Relaxed crystal structures

AlMo31O48 (R3), relaxed in r2SCAN+U:
{"group": "R3", "cell": {"a": 10.562, "c": 29.604}, "sites": [["Al", "3a", 0, 0, 0.0743], ["Mo", "3a", 0, 0, 0.1709], ["Mo", "3a", 0, 0, 0.3277], ["Mo", "3a", 0, 0, 0.4227], ["Mo", "3a", 0, 0, 0.577], ["Mo", "3a", 0, 0, 0.6727], ["Mo", "3a", 0, 0, 0.8271], ["Mo", "3a", 0, 0, 0.9222], ["Mo", "9b", 0.5009, 0.0002, 0.0773], ["Mo", "9b", 0.4999, -0.0009, 0.1726], ["Mo", "9b", 0.5017, 0.0039, 0.3282], ["Mo", "9b", 0.4996, 0.0029, 0.4228], ["Mo", "9b", 0.5012, 0.0003, 0.5774], ["Mo", "9b", 0.499, -0.0055, 0.6736], ["Mo", "9b", 0.4962, -0.0052, 0.8261], ["Mo", "9b", 0.4978, -0.0009, 0.9229], ["O", "9b", 0.1417, -0.0041, 0.1201], ["O", "9b", 0.6563, 0.0004, 0.125], ["O", "9b", 0.1549, 0.4988, 0.1247], ["O", "9b", 0.655, 0.5002, 0.1251], ["O", "9b", 0.1543, -0.0037, 0.625], ["O", "9b", 0.6561, -0.0006, 0.6253], ["O", "9b", 0.1562, 0.5016, 0.6249], ["O", "9b", 0.6521, 0.4999, 0.6262], ["O", "9b", 0.8443, 0.0014, 0.3751], ["O", "9b", 0.344, 0.0009, 0.3752], ["O", "9b", 0.8309, 0.4835, 0.3772], ["O", "9b", 0.3461, 0.5003, 0.3751], ["O", "9b", 0.8442, 0.0001, 0.8747], ["O", "9b", 0.3432, -0.0022, 0.8744], ["O", "9b", 0.8477, 0.4981, 0.8743], ["O", "9b", 0.3451, 0.5013, 0.8751]]}

Mo31SiO47N (P1), relaxed in r2SCAN+U:
{"group": "P1", "cell": {"a": 11.583, "b": 11.588, "c": 11.59, "alpha": 54.12, "beta": 54.2, "gamma": 54.18}, "sites": [["Si", "1a", 0.0829, 0.07, 0.0771], ["Mo", "1a", 0.578, 0.0787, 0.0762], ["Mo", "1a", 0.076, 0.5779, 0.0791], ["Mo", "1a", 0.079, 0.0764, 0.5776], ["Mo", "1a", 0.5782, 0.5766, 0.0772], ["Mo", "1a", 0.5756, 0.0769, 0.5796], ["Mo", "1a", 0.0776, 0.5784, 0.5765], ["Mo", "1a", 0.5767, 0.5768, 0.5787], ["Mo", "1a", 0.1739, 0.1679, 0.1714], ["Mo", "1a", 0.6827, 0.1712, 0.1687], ["Mo", "1a", 0.1688, 0.6813, 0.1719], ["Mo", "1a", 0.1718, 0.1687, 0.681], ["Mo", "1a", 0.6713, 0.6723, 0.1745], ["Mo", "1a", 0.6718, 0.1738, 0.6726], ["Mo", "1a", 0.1747, 0.6726, 0.6713], ["Mo", "1a", 0.6735, 0.6729, 0.6729], ["Mo", "1a", 0.3284, 0.3276, 0.328], ["Mo", "1a", 0.8311, 0.3237, 0.3243], ["Mo", "1a", 0.3209, 0.8363, 0.317], ["Mo", "1a", 0.3221, 0.3238, 0.8328], ["Mo", "1a", 0.8297, 0.8318, 0.3235], ["Mo", "1a", 0.833, 0.322, 0.8316], ["Mo", "1a", 0.3243, 0.8311, 0.8313], ["Mo", "1a", 0.8273, 0.8266, 0.8272], ["Mo", "1a", 0.4227, 0.4231, 0.4227], ["Mo", "1a", 0.9234, 0.421, 0.4258], ["Mo", "1a", 0.4251, 0.9232, 0.4203], ["Mo", "1a", 0.4207, 0.4253, 0.9246], ["Mo", "1a", 0.9216, 0.928, 0.4196], ["Mo", "1a", 0.927, 0.4188, 0.9233], ["Mo", "1a", 0.4176, 0.9234, 0.9312], ["Mo", "1a", 0.9225, 0.9214, 0.9221], ["N", "1a", 0.2527, 0.9781, 0.1233], ["O", "1a", 0.2775, 0.4762, 0.1272], ["O", "1a", 0.7816, 0.4691, 0.1244], ["O", "1a", 0.7824, 0.9699, 0.1228], ["O", "1a", 0.2802, 0.4681, 0.6264], ["O", "1a", 0.78, 0.4641, 0.6332], ["O", "1a", 0.2816, 0.9688, 0.6263], ["O", "1a", 0.7804, 0.9702, 0.6246], ["O", "1a", 0.1223, 0.258, 0.9759], ["O", "1a", 0.127, 0.2779, 0.4757], ["O", "1a", 0.1229, 0.7822, 0.4699], ["O", "1a", 0.1236, 0.7824, 0.9699], ["O", "1a", 0.6257, 0.2801, 0.4688], ["O", "1a", 0.631, 0.7785, 0.4662], ["O", "1a", 0.6277, 0.2813, 0.9686], ["O", "1a", 0.625, 0.7799, 0.9706], ["O", "1a", 0.9737, 0.1258, 0.2574], ["O", "1a", 0.4773, 0.127, 0.2768], ["O", "1a", 0.469, 0.1252, 0.7817], ["O", "1a", 0.9702, 0.1226, 0.7824], ["O", "1a", 0.4675, 0.6269, 0.279], ["O", "1a", 0.4663, 0.6311, 0.78], ["O", "1a", 0.9679, 0.6273, 0.2816], ["O", "1a", 0.9703, 0.6241, 0.7805], ["O", "1a", 0.1993, 0.0339, 0.9026], ["O", "1a", 0.2205, 0.0322, 0.3747], ["O", "1a", 0.7181, 0.0325, 0.3752], ["O", "1a", 0.2193, 0.5331, 0.3732], ["O", "1a", 0.7216, 0.5243, 0.3779], ["O", "1a", 0.7191, 0.0303, 0.8746], ["O", "1a", 0.2181, 0.5288, 0.8774], ["O", "1a", 0.7223, 0.5283, 0.8752], ["O", "1a", 0.9079, 0.1974, 0.0349], ["O", "1a", 0.3748, 0.2213, 0.0315], ["O", "1a", 0.3744, 0.7182, 0.0326], ["O", "1a", 0.3727, 0.2196, 0.5337], ["O", "1a", 0.3774, 0.7218, 0.5256], ["O", "1a", 0.8741, 0.7186, 0.0312], ["O", "1a", 0.8769, 0.2178, 0.5291], ["O", "1a", 0.8756, 0.7222, 0.5285], ["O", "1a", 0.0295, 0.904, 0.2011], ["O", "1a", 0.0292, 0.3765, 0.2219], ["O", "1a", 0.0333, 0.3738, 0.7196], ["O", "1a", 0.534, 0.3722, 0.2197], ["O", "1a", 0.5234, 0.376, 0.724], ["O", "1a", 0.0311, 0.8743, 0.7188], ["O", "1a", 0.5286, 0.8776, 0.2172], ["O", "1a", 0.5302, 0.8746, 0.7188]]}

Mo31SiO47N (P1), relaxed in r2SCAN+U:
{"group": "P1", "cell": {"a": 9.137, "b": 10.545, "c": 10.323, "alpha": 90.05, "beta": 107.15, "gamma": 90}, "sites": [["Si", "1a", 0.0803, 0.0022, 0.219], ["Mo", "1a", 0.0783, 0.2498, 0.7334], ["Mo", "1a", 0.0765, 0.5016, 0.2318], ["Mo", "1a", 0.0777, 0.7503, 0.7324], ["Mo", "1a", 0.5788, 0.0016, 0.7308], ["Mo", "1a", 0.577, 0.25, 0.231], ["Mo", "1a", 0.576, 0.4997, 0.7318], ["Mo", "1a", 0.5776, 0.7499, 0.2325], ["Mo", "1a", 0.1711, -0.0005, 0.5115], ["Mo", "1a", 0.1739, 0.2405, 0.0235], ["Mo", "1a", 0.1728, 0.5006, 0.5188], ["Mo", "1a", 0.1697, 0.7563, 0.0208], ["Mo", "1a", 0.6798, 0.0021, 0.0201], ["Mo", "1a", 0.6721, 0.2505, 0.517], ["Mo", "1a", 0.6726, 0.4991, 0.0189], ["Mo", "1a", 0.6732, 0.7499, 0.5175], ["Mo", "1a", 0.3218, 0.0017, 0.9881], ["Mo", "1a", 0.3225, 0.2462, 0.4762], ["Mo", "1a", 0.3253, 0.5, 0.9823], ["Mo", "1a", 0.3233, 0.7551, 0.4782], ["Mo", "1a", 0.832, -0.0001, 0.4749], ["Mo", "1a", 0.8336, 0.246, 0.9852], ["Mo", "1a", 0.8271, 0.4996, 0.4829], ["Mo", "1a", 0.8293, 0.7549, 0.9841], ["Mo", "1a", 0.4182, 0, 0.2654], ["Mo", "1a", 0.4218, 0.2486, 0.7673], ["Mo", "1a", 0.421, 0.5007, 0.2676], ["Mo", "1a", 0.4242, 0.7541, 0.7709], ["Mo", "1a", 0.9232, -0.0002, 0.7632], ["Mo", "1a", 0.9274, 0.2486, 0.2685], ["Mo", "1a", 0.9229, 0.499, 0.7708], ["Mo", "1a", 0.9217, 0.7547, 0.2682], ["O", "1a", 0.2541, 0.9262, 0.3537], ["O", "1a", 0.2806, 0.1705, 0.8754], ["O", "1a", 0.2784, 0.4221, 0.3746], ["O", "1a", 0.2789, 0.676, 0.8796], ["O", "1a", 0.7823, 0.9238, 0.8731], ["O", "1a", 0.7814, 0.1736, 0.3741], ["O", "1a", 0.7789, 0.4172, 0.8767], ["O", "1a", 0.7816, 0.6716, 0.3749], ["O", "1a", 0.123, 0.1386, 0.3553], ["O", "1a", 0.1246, 0.4034, 0.877], ["O", "1a", 0.1231, 0.6572, 0.3756], ["O", "1a", 0.1233, 0.9062, 0.8735], ["O", "1a", 0.6289, 0.1566, 0.8748], ["O", "1a", 0.6237, 0.4064, 0.3745], ["O", "1a", 0.6294, 0.6567, 0.8768], ["O", "1a", 0.6292, 0.9042, 0.3752], ["O", "1a", 0.9778, 0.9347, 0.3536], ["O", "1a", 0.9692, 0.1697, 0.8736], ["O", "1a", 0.9697, 0.4222, 0.3752], ["O", "1a", 0.9686, 0.6746, 0.8761], ["O", "1a", 0.4749, 0.9285, 0.8791], ["O", "1a", 0.47, 0.1729, 0.3744], ["O", "1a", 0.4683, 0.4219, 0.8747], ["O", "1a", 0.4676, 0.6738, 0.3749], ["N", "1a", 0.2053, 0.0661, 0.1333], ["O", "1a", 0.2186, 0.3258, 0.6225], ["O", "1a", 0.2182, 0.5812, 0.1251], ["O", "1a", 0.22, 0.8294, 0.6258], ["O", "1a", 0.7212, 0.0747, 0.6181], ["O", "1a", 0.7228, 0.3264, 0.1258], ["O", "1a", 0.7195, 0.577, 0.6263], ["O", "1a", 0.7187, 0.8297, 0.1251], ["O", "1a", 0.9035, 0.0831, 0.1376], ["O", "1a", 0.8749, 0.3446, 0.6266], ["O", "1a", 0.8741, 0.5973, 0.1253], ["O", "1a", 0.8775, 0.8444, 0.6192], ["O", "1a", 0.3747, 0.0933, 0.6223], ["O", "1a", 0.3735, 0.3442, 0.1252], ["O", "1a", 0.3754, 0.6007, 0.6242], ["O", "1a", 0.3753, 0.8423, 0.126], ["O", "1a", 0.0318, 0.8513, 0.1365], ["O", "1a", 0.0324, 0.079, 0.6216], ["O", "1a", 0.0331, 0.3277, 0.1269], ["O", "1a", 0.0305, 0.5765, 0.6273], ["O", "1a", 0.5281, 0.8294, 0.6233], ["O", "1a", 0.5333, 0.0771, 0.1251], ["O", "1a", 0.5236, 0.3273, 0.6207], ["O", "1a", 0.5296, 0.5775, 0.1249]]}

GeMo31O47N (P1), relaxed in r2SCAN+U:
{"group": "P1", "cell": {"a": 11.61, "b": 11.611, "c": 11.613, "alpha": 54.2, "beta": 54.15, "gamma": 54.16}, "sites": [["Ge", "1a", 0.0766, 0.0748, 0.0751], ["Mo", "1a", 0.577, 0.0788, 0.0774], ["Mo", "1a", 0.0765, 0.5773, 0.0788], ["Mo", "1a", 0.0792, 0.0761, 0.5774], ["Mo", "1a", 0.5784, 0.5762, 0.0774], ["Mo", "1a", 0.5761, 0.0772, 0.5785], ["Mo", "1a", 0.0771, 0.5791, 0.5778], ["Mo", "1a", 0.5728, 0.5803, 0.5745], ["Mo", "1a", 0.1729, 0.1719, 0.1725], ["Mo", "1a", 0.6774, 0.1722, 0.1708], ["Mo", "1a", 0.1711, 0.6772, 0.1724], ["Mo", "1a", 0.1714, 0.1715, 0.6775], ["Mo", "1a", 0.6717, 0.6726, 0.1741], ["Mo", "1a", 0.6721, 0.1734, 0.6732], ["Mo", "1a", 0.1773, 0.6749, 0.6696], ["Mo", "1a", 0.6735, 0.6713, 0.6723], ["Mo", "1a", 0.328, 0.3282, 0.3279], ["Mo", "1a", 0.8305, 0.3237, 0.3252], ["Mo", "1a", 0.3269, 0.8265, 0.3292], ["Mo", "1a", 0.3232, 0.3259, 0.8303], ["Mo", "1a", 0.8286, 0.8303, 0.3251], ["Mo", "1a", 0.8314, 0.3243, 0.8289], ["Mo", "1a", 0.325, 0.828, 0.8301], ["Mo", "1a", 0.8277, 0.8266, 0.8274], ["Mo", "1a", 0.4227, 0.4228, 0.4236], ["Mo", "1a", 0.923, 0.4212, 0.4259], ["Mo", "1a", 0.4236, 0.9194, 0.4244], ["Mo", "1a", 0.4217, 0.4248, 0.9232], ["Mo", "1a", 0.9211, 0.9245, 0.4235], ["Mo", "1a", 0.9235, 0.4234, 0.9216], ["Mo", "1a", 0.423, 0.9213, 0.9241], ["Mo", "1a", 0.9218, 0.9222, 0.9227], ["O", "1a", 0.2599, 0.9793, 0.1192], ["O", "1a", 0.2783, 0.4745, 0.1266], ["O", "1a", 0.7813, 0.4689, 0.1251], ["O", "1a", 0.7811, 0.9702, 0.1244], ["O", "1a", 0.2796, 0.4681, 0.6266], ["O", "1a", 0.783, 0.4651, 0.6306], ["O", "1a", 0.2798, 0.9702, 0.6279], ["O", "1a", 0.7792, 0.9699, 0.6259], ["O", "1a", 0.1209, 0.2634, 0.9768], ["O", "1a", 0.1266, 0.2785, 0.4744], ["O", "1a", 0.1232, 0.7823, 0.4692], ["O", "1a", 0.1235, 0.7809, 0.971], ["O", "1a", 0.6262, 0.2791, 0.4694], ["O", "1a", 0.6307, 0.7791, 0.4668], ["O", "1a", 0.6271, 0.2811, 0.9689], ["O", "1a", 0.625, 0.7797, 0.97], ["O", "1a", 0.9768, 0.1218, 0.2625], ["O", "1a", 0.475, 0.1293, 0.2762], ["O", "1a", 0.4689, 0.1246, 0.7816], ["O", "1a", 0.9704, 0.1233, 0.7817], ["O", "1a", 0.4701, 0.6242, 0.2791], ["O", "1a", 0.4674, 0.6291, 0.7798], ["O", "1a", 0.9694, 0.6261, 0.2814], ["O", "1a", 0.9657, 0.6251, 0.7815], ["O", "1a", 0.2077, 0.0322, 0.8939], ["O", "1a", 0.2192, 0.0325, 0.3741], ["O", "1a", 0.7188, 0.0316, 0.3753], ["O", "1a", 0.2197, 0.5331, 0.3741], ["O", "1a", 0.7238, 0.5238, 0.375], ["O", "1a", 0.719, 0.0305, 0.8751], ["O", "1a", 0.2189, 0.5287, 0.8772], ["O", "1a", 0.7208, 0.529, 0.8749], ["O", "1a", 0.896, 0.2061, 0.0331], ["O", "1a", 0.3741, 0.2211, 0.031], ["O", "1a", 0.3752, 0.7191, 0.0314], ["O", "1a", 0.3733, 0.2197, 0.5328], ["N", "1a", 0.3759, 0.722, 0.5256], ["O", "1a", 0.8746, 0.7191, 0.031], ["O", "1a", 0.8765, 0.2183, 0.529], ["O", "1a", 0.8749, 0.7218, 0.5291], ["O", "1a", 0.0322, 0.8947, 0.2078], ["O", "1a", 0.0312, 0.3738, 0.2214], ["O", "1a", 0.0318, 0.3754, 0.7196], ["O", "1a", 0.5326, 0.3737, 0.2199], ["O", "1a", 0.5237, 0.3758, 0.7228], ["O", "1a", 0.0291, 0.8761, 0.72], ["O", "1a", 0.5308, 0.8767, 0.2173], ["O", "1a", 0.5296, 0.8744, 0.721]]}
